Relaxed structures: P42/mnm MnF2(110) on Fd-3m Si(110)

3 cells of MnF2(110) on 3 of Si(110), with [1-10] along [1-1-2]; the film is strained by −2.7% and −4.7% in the plane and +4.1% along its normal. The learned potential PET-MAD placed the film on the substrate, for up to three pairs of terminations. DFT then relaxed up to 6 Å on each side of the interface, with the rest of the substrate held and the rest of the film rigid, and the same atoms of each slab alone.

The interface (72 F, 6 H, 36 Mn and 72 Si atoms), relaxed in r2SCAN+rVV10:
186
Lattice="3.8403 5.431 0 -7.6806 5.431 0 0 0 57.6" pbc="T T F"
H 0.008 2.223 6.631
H -5.749 4.58 6.631
H -1.909 4.58 6.631
H 1.932 4.58 6.631
H -3.832 7.654 6.631
H 0.008 7.654 6.631
Si 0.008 1.355 7.847
Si -5.753 5.451 7.846
Si -1.913 5.451 7.846
Si 1.927 5.451 7.846
Si -3.832 6.786 7.847
Si 0.008 6.786 7.847
Si -3.835 2.723 9.747
Si 0.006 2.723 9.747
Si -5.754 4.077 9.745
Si -1.914 4.077 9.745
Si 1.927 4.077 9.745
Si -3.835 8.154 9.747
Si 0.004 1.359 11.659
Si -5.758 5.435 11.661
Si -1.918 5.435 11.661
Si 1.922 5.435 11.661
Si -3.836 6.79 11.659
Si 0.004 6.79 11.659
Si -3.84 2.716 13.574
Si 0 2.716 13.574
Si -5.76 4.073 13.574
Si -1.92 4.073 13.574
Si 1.92 4.073 13.574
Si -3.84 8.146 13.574
Si 0 1.358 15.494
Si -5.76 5.431 15.494
Si -1.92 5.431 15.494
Si 1.92 5.431 15.494
Si -3.84 6.789 15.494
Si 0 6.789 15.494
Si -3.84 2.716 17.414
Si 0 2.716 17.414
Si -5.76 4.073 17.414
Si -1.92 4.073 17.414
Si 1.92 4.073 17.414
Si -3.84 8.146 17.414
Si 0 1.358 19.334
Si -5.76 5.431 19.334
Si -1.92 5.431 19.334
Si 1.92 5.431 19.334
Si -3.84 6.789 19.334
Si 0 6.789 19.334
Si -3.84 2.716 21.255
Si 0 2.716 21.255
Si -5.76 4.073 21.255
Si -1.92 4.073 21.255
Si 1.92 4.073 21.255
Si -3.84 8.146 21.255
Si 0 1.358 23.175
Si -5.76 5.431 23.175
Si -1.92 5.431 23.175
Si 1.92 5.431 23.175
Si -3.84 6.789 23.175
Si 0 6.789 23.175
Si -3.818 2.724 25.123
Si -0.006 2.695 25.108
Si -5.74 4.085 25.107
Si -1.897 4.085 25.088
Si 1.908 4.058 25.087
Si -3.827 8.164 25.089
Si -0.002 1.321 27.024
Si -5.752 5.424 27.04
Si 1.898 5.428 27
Si -1.847 5.491 26.977
Si -3.818 6.767 26.986
Si 0.054 6.881 27.113
Si 1.818 3.849 28.734
Si -3.719 8.3 28.748
Si -1.853 4.02 28.773
Si -0.078 2.491 29.06
Si -3.821 2.749 29.118
Si -5.683 4.239 29.056
F -1.555 5.169 30.088
F 1.784 4.673 30.266
F -3.777 7.412 30.27
Mn -0.448 1.482 31.513
Mn -5.636 4.969 31.548
Mn -3.26 2.9 31.683
Mn 0.11 4.909 31.696
F -3.571 4.993 31.815
Mn -2.422 6.623 31.775
F -6.035 7.007 31.768
F -3.856 10.303 31.936
F -1.194 3.394 31.974
F 1.399 6.454 32.017
Mn -4.905 8.63 31.991
F -1.498 8.374 32.079
F 1.29 3.972 33.134
F -1.055 5.887 33.107
F -3.72 7.501 33.172
F -0.379 1.492 33.748
F -5.561 5.07 33.748
F -3.149 3.06 33.791
F -4.21 9.67 35.031
Mn -1.724 2.31 35.127
Mn -6.889 5.9 35.129
Mn -4.309 4.13 35.152
F -3.078 5.721 35.221
Mn -1.042 5.984 35.249
F 0.996 6.061 35.226
F -0.617 3.981 35.27
Mn 1.426 4.069 35.265
F -5.708 7.539 35.295
Mn -3.676 7.685 35.279
F -1.654 7.926 35.261
F -0.469 1.387 36.579
F -3.029 3.197 36.579
F -5.589 5.008 36.579
F 1.451 4.103 37.347
F -1.109 5.913 37.347
F -3.669 7.723 37.347
Mn -0.469 1.387 38.742
Mn -3.029 3.197 38.742
F -0.996 3.357 38.742
Mn -5.589 5.008 38.742
Mn 0.171 5.008 38.742
F -3.556 5.168 38.742
F 1.338 6.659 38.742
Mn -2.389 6.818 38.742
F -6.116 6.978 38.742
F -1.222 8.469 38.742
Mn -4.949 8.629 38.742
F -3.782 10.279 38.742
F 1.451 4.103 40.138
F -1.109 5.913 40.138
F -3.669 7.723 40.138
F -0.469 1.387 40.905
F -3.029 3.197 40.905
F -5.589 5.008 40.905
Mn -1.749 2.292 42.301
F -0.582 3.943 42.301
Mn -4.309 4.103 42.301
Mn 1.451 4.103 42.301
F -3.142 5.753 42.301
Mn -6.869 5.913 42.301
Mn -1.109 5.913 42.301
F 0.924 6.073 42.301
F -5.702 7.564 42.301
Mn -3.669 7.723 42.301
F -1.636 7.883 42.301
F -4.196 9.693 42.301
F -0.469 1.387 43.696
F -3.029 3.197 43.696
F -5.589 5.008 43.696
F 1.451 4.103 44.464
F -1.109 5.913 44.464
F -3.669 7.723 44.464
Mn -0.469 1.387 45.859
Mn -3.029 3.197 45.859
F -0.996 3.357 45.859
Mn -5.589 5.008 45.859
Mn 0.171 5.008 45.859
F -3.556 5.168 45.859
F 1.338 6.659 45.859
Mn -2.389 6.818 45.859
F -6.116 6.978 45.859
F -1.222 8.469 45.859
Mn -4.949 8.629 45.859
F -3.782 10.279 45.859
F 1.451 4.103 47.255
F -1.109 5.913 47.255
F -3.669 7.723 47.255
F -0.469 1.387 48.023
F -3.029 3.197 48.023
F -5.589 5.008 48.023
Mn -1.749 2.292 49.418
F -0.582 3.943 49.418
Mn -4.309 4.103 49.418
Mn 1.451 4.103 49.418
F -3.142 5.753 49.418
Mn -6.869 5.913 49.418
Mn -1.109 5.913 49.418
F 0.924 6.073 49.418
F -5.702 7.564 49.418
Mn -3.669 7.723 49.418
F -1.636 7.883 49.418
F -4.196 9.693 49.418
F -0.469 1.387 50.813
F -3.029 3.197 50.813
F -5.589 5.008 50.813

The strained slab of P42/mnm MnF2(110) alone (72 F and 36 Mn atoms), relaxed in r2SCAN+rVV10:
108
Lattice="3.8403 5.431 0 -7.6806 5.431 0 0 0 33.6" pbc="T T F"
F 1.591 4.293 6.583
F -0.97 6.103 6.583
F -3.532 7.91 6.583
Mn 0.31 5.198 7.827
F 1.502 6.884 7.849
Mn -2.25 7.008 7.827
F -1.058 8.694 7.85
Mn -4.811 8.818 7.827
F -3.618 10.504 7.85
F -0.882 3.512 7.852
F -3.442 5.322 7.852
F -6.003 7.133 7.851
Mn -0.33 1.577 8.04
Mn -2.89 3.387 8.04
Mn -5.45 5.198 8.04
F 1.59 4.293 9.351
F -0.971 6.102 9.351
F -3.53 7.915 9.351
F -0.331 1.577 10.076
F -2.892 3.385 10.077
F -5.45 5.2 10.076
Mn -1.611 2.482 11.499
F -0.455 4.119 11.494
Mn -4.171 4.292 11.499
Mn 1.588 4.293 11.451
F -3.015 5.929 11.494
Mn -6.731 6.103 11.499
Mn -0.972 6.103 11.451
F 1.071 6.277 11.493
F -5.575 7.74 11.494
Mn -3.532 7.914 11.451
F -1.489 8.087 11.493
F -4.049 9.898 11.493
F -0.331 1.577 12.858
F -2.891 3.387 12.858
F -5.451 5.197 12.858
F 1.589 4.292 13.625
F -0.971 6.103 13.625
F -3.531 7.913 13.625
Mn -0.331 1.577 15.021
Mn -2.891 3.387 15.021
F -0.858 3.547 15.021
Mn -5.451 5.197 15.021
Mn 0.309 5.197 15.021
F -3.418 5.357 15.021
F 1.476 6.848 15.021
Mn -2.251 7.008 15.021
F -5.978 7.167 15.021
F -1.084 8.658 15.021
Mn -4.811 8.818 15.021
F -3.644 10.469 15.021
F 1.589 4.292 16.416
F -0.971 6.103 16.416
F -3.531 7.913 16.416
F -0.331 1.577 17.184
F -2.891 3.387 17.184
F -5.451 5.197 17.184
Mn -1.611 2.482 18.579
F -0.444 4.133 18.579
Mn -4.171 4.292 18.579
Mn 1.589 4.292 18.579
F -3.004 5.943 18.579
Mn -6.731 6.103 18.579
Mn -0.971 6.103 18.579
F 1.062 6.262 18.579
F -5.564 7.753 18.579
Mn -3.531 7.913 18.579
F -1.498 8.073 18.579
F -4.058 9.883 18.579
F -0.331 1.577 19.975
F -2.891 3.387 19.975
F -5.451 5.197 19.975
F 1.589 4.292 20.742
F -0.971 6.103 20.742
F -3.531 7.913 20.742
Mn -0.331 1.577 22.138
Mn -2.891 3.387 22.138
F -0.858 3.547 22.138
Mn -5.451 5.197 22.138
Mn 0.309 5.197 22.138
F -3.418 5.357 22.138
F 1.476 6.848 22.138
Mn -2.251 7.008 22.138
F -5.978 7.167 22.138
F -1.084 8.658 22.138
Mn -4.811 8.818 22.138
F -3.644 10.469 22.138
F 1.589 4.292 23.533
F -0.971 6.103 23.533
F -3.531 7.913 23.533
F -0.331 1.577 24.301
F -2.891 3.387 24.301
F -5.451 5.197 24.301
Mn -1.611 2.482 25.697
F -0.444 4.133 25.697
Mn -4.171 4.292 25.697
Mn 1.589 4.292 25.697
F -3.004 5.943 25.697
Mn -6.731 6.103 25.697
Mn -0.971 6.103 25.697
F 1.062 6.262 25.697
F -5.564 7.753 25.697
Mn -3.531 7.913 25.697
F -1.498 8.073 25.697
F -4.058 9.883 25.697
F -0.331 1.577 27.092
F -2.891 3.387 27.092
F -5.451 5.197 27.092
